Relaxed point defects in Ag3TeBF4 (P213)

Each is one defect in a periodic cell, named by the atoms that it adds and removes. Nearby atoms may have rearranged, and its site needn't be the most stable one. Unless it was free, the lattice is the bulk crystal's, which may come from another functional.

One F vacancy (Ag24B8F31Te8, charge +1), loosely relaxed in r2SCAN+rVV10:
71
Lattice="8.3625 8.3625 0 8.3625 0 -8.3625 0 8.3625 -8.3625" pbc="T T T"
Te 10.118 10.108 -14.961
Ag 8.27 8.091 -14.713
F 11.816 13.156 -14.517
Te 15.032 14.223 -14.253
F 12.943 10.451 -13.156
Ag 10.6 8.379 -12.906
Ag 8.94 6.024 -12.757
F 6.062 8.735 -12.704
Ag 12.907 14.697 -12.555
F 10.293 12.09 -12.263
Ag 14.655 12.447 -12.223
F 8.57 10.579 -12.045
B 9.477 11.403 -11.35
Te 10.783 6.684 -10.815
F 7.062 7.076 -10.774
Te 10.842 15.023 -10.82
F 8.706 4.066 -10.677
Ag 3.994 8.893 -10.677
Ag 12.604 8.695 -10.565
F 8.755 12.335 -10.577
F 10.278 10.611 -10.503
Ag 12.538 12.916 -10.318
Te 5.898 10.783 -10.048
Te 14.263 10.828 -10.024
B 7.105 6.96 -9.461
F 8 6.172 -8.896
F 8.21 14.83 -8.766
F 6.263 7.65 -8.715
Ag 1.932 8.306 -8.656
Ag 10.269 8.376 -8.713
F 14.843 7.958 -8.513
Ag 8.094 1.993 -8.414
Ag 8.083 10.373 -8.445
Ag 12.136 10.546 -8.35
Ag 3.842 10.546 -8.296
F 10.735 4.557 -8.175
F 10.716 12.947 -8.201
Ag 6.189 12.632 -8.089
F 12.47 6.042 -7.976
F 4.094 6.066 -7.981
Ag 6.056 3.982 -7.758
B 3.083 5.367 -7.284
B 11.378 5.46 -7.3
F 10.463 6.475 -6.937
F 2.228 6.293 -6.659
Te 10.077 10.102 -6.609
F 3.676 4.532 -6.323
Ag 8.232 8.122 -6.19
F 6.296 9.951 -6.243
F 6.187 1.784 -6.146
Ag 8.428 3.813 -6.088
F 12.94 8.495 -6.076
Ag 8.32 12.112 -6.146
F 4.552 8.477 -5.99
Te 6.665 5.875 -5.83
B 5.314 1.063 -5.309
B 5.364 9.421 -5.323
F 4.425 1.947 -4.669
Ag 10.639 8.247 -4.653
F 6.062 8.768 -4.285
Ag 8.737 6.106 -4.099
Ag 4.536 6.369 -4.14
F 1.991 3.694 -3.868
Ag 6.337 4.127 -3.775
F 8.543 10.64 -3.741
B 1.072 3.074 -3
F 1.768 2.279 -2.067
Ag 4.117 4.519 -1.933
F 6.435 6.426 -1.872
F 7.937 8.177 -1.915
B 7.262 7.256 -1.09

One F vacancy (Ag24B8F31Te8, atomic moments summing to 0.6 μB), loosely relaxed in r2SCAN+rVV10:
71
Lattice="8.3625 8.3625 0 8.3625 0 -8.3625 0 8.3625 -8.3625" pbc="T T T"
Te 10.007 10.043 -15.022
Ag 8.302 7.948 -14.761
F 11.797 13.201 -14.372
Te 15.046 14.211 -14.098
F 12.666 10.22 -13.001
Ag 10.67 8.347 -12.922
F 6.085 8.816 -12.76
Ag 8.911 6.115 -12.564
Ag 12.91 14.692 -12.47
F 10.207 12.072 -12.258
F 8.317 10.777 -12.191
B 9.421 11.243 -11.442
Ag 6.739 5.099 -11.09
F 10.188 10.135 -11.022
Te 10.878 6.623 -10.776
Te 10.77 14.957 -10.824
Ag 4.203 8.654 -10.571
F 7.757 8.038 -10.525
Ag 12.618 8.648 -10.469
F 9.048 3.664 -10.279
F 8.978 11.957 -10.323
Ag 12.391 12.844 -10.258
Te 14.214 10.836 -10.147
Te 5.863 10.805 -10.012
B 7.268 7.028 -9.736
F 6.07 7.334 -9.134
F 8.207 6.525 -8.854
Ag 1.851 8.383 -8.799
Ag 10.257 8.444 -8.77
F 8.167 14.816 -8.779
F 14.655 7.78 -8.734
Ag 8.009 10.365 -8.371
Ag 3.719 10.556 -8.382
Ag 7.825 1.881 -8.316
Ag 12.26 10.526 -8.261
Ag 6.211 4.321 -8.154
F 10.62 12.944 -8.154
F 10.713 4.571 -8.017
Ag 6.203 12.624 -7.963
F 12.542 5.949 -7.888
F 3.92 6.135 -7.876
B 3.048 5.262 -7.208
B 11.41 5.475 -7.192
F 10.568 6.566 -6.891
Te 10.055 10.097 -6.616
F 3.798 4.32 -6.474
Ag 8.407 3.852 -6.256
F 2.221 5.994 -6.335
Ag 8.22 8.142 -6.261
F 5.93 10.273 -6.277
F 12.997 8.607 -6.169
F 4.546 8.45 -6.075
F 6.015 2.083 -6.026
Ag 8.308 12.105 -6.041
Te 6.655 5.888 -5.934
B 5.236 9.465 -5.361
B 5.259 1.148 -5.29
F 4.269 1.841 -4.555
Ag 10.644 8.288 -4.606
F 6.147 8.852 -4.477
Ag 8.792 6.075 -4.272
Ag 4.615 6.409 -4.157
Ag 6.253 4.033 -3.931
F 1.939 3.73 -3.847
F 8.376 10.85 -3.776
B 1.123 2.926 -3.03
F 1.863 1.81 -2.589
F 6.615 6.291 -2.102
Ag 4.183 4.538 -1.935
F 7.929 8.173 -1.931
B 7.245 7.173 -1.206

One F vacancy (Ag24B8F31Te8, charge -1), loosely relaxed in r2SCAN+rVV10:
71
Lattice="8.3625 8.3625 0 8.3625 0 -8.3625 0 8.3625 -8.3625" pbc="T T T"
Te 10.067 10.098 -14.995
F 12.176 12.692 -14.887
Ag 8.241 8.11 -14.638
Te 15.019 14.237 -14.231
Ag 10.675 8.287 -13.038
F 12.695 10.231 -12.959
F 6.248 8.873 -12.828
Ag 8.799 6.082 -12.584
Ag 13.042 14.835 -12.427
F 10.337 12.086 -12.286
F 8.58 10.617 -12.073
Ag 14.765 12.518 -12.116
B 9.505 11.414 -11.371
Te 10.882 6.605 -10.903
F 7.154 7.341 -10.894
Te 10.859 15.017 -10.816
Ag 12.46 8.734 -10.573
F 8.808 12.359 -10.598
Ag 4.263 8.694 -10.49
F 10.289 10.597 -10.534
F 8.787 3.889 -10.43
Ag 12.508 12.878 -10.343
Te 5.927 10.819 -10.038
Te 14.187 10.769 -10.035
B 7.284 7.185 -9.489
F 7.37 5.808 -9.224
Ag 9.337 8.056 -9.111
F 6.127 7.708 -8.888
Ag 1.937 8.318 -8.68
F 8.224 14.823 -8.748
F 14.841 7.928 -8.499
Ag 7.984 1.964 -8.379
Ag 12.064 10.481 -8.356
Ag 3.783 10.618 -8.375
Ag 7.943 10.19 -8.228
F 10.727 12.986 -8.172
F 10.541 4.722 -8.086
F 4.134 6.064 -7.979
F 12.383 6.093 -7.977
Ag 6.265 12.534 -7.981
Ag 6.02 4.108 -7.909
B 3.083 5.437 -7.28
B 11.473 5.335 -7.223
F 2.221 6.427 -6.76
Ag 8.525 7.949 -6.544
Te 10.165 10.211 -6.504
F 10.798 6.155 -6.302
F 6.076 1.949 -6.236
Ag 8.434 3.869 -6.198
F 3.617 4.675 -6.235
F 4.661 8.578 -6.158
Ag 8.412 12.184 -6.078
F 12.977 8.544 -6.033
F 6.105 10.37 -6.047
Te 6.746 5.935 -5.92
B 5.347 1.155 -5.328
B 5.309 9.49 -5.296
F 4.481 1.965 -4.58
Ag 10.644 8.427 -4.516
F 6.102 8.785 -4.379
Ag 8.762 6.249 -4.16
Ag 4.632 6.365 -4.218
Ag 6.484 4.173 -3.82
F 2.014 3.634 -3.699
F 8.491 10.665 -3.685
B 1.084 2.967 -2.893
F 1.761 2.02 -2.093
Ag 4.23 4.55 -1.979
F 7.925 8.153 -1.907
F 6.45 6.388 -1.849
B 7.264 7.228 -1.073
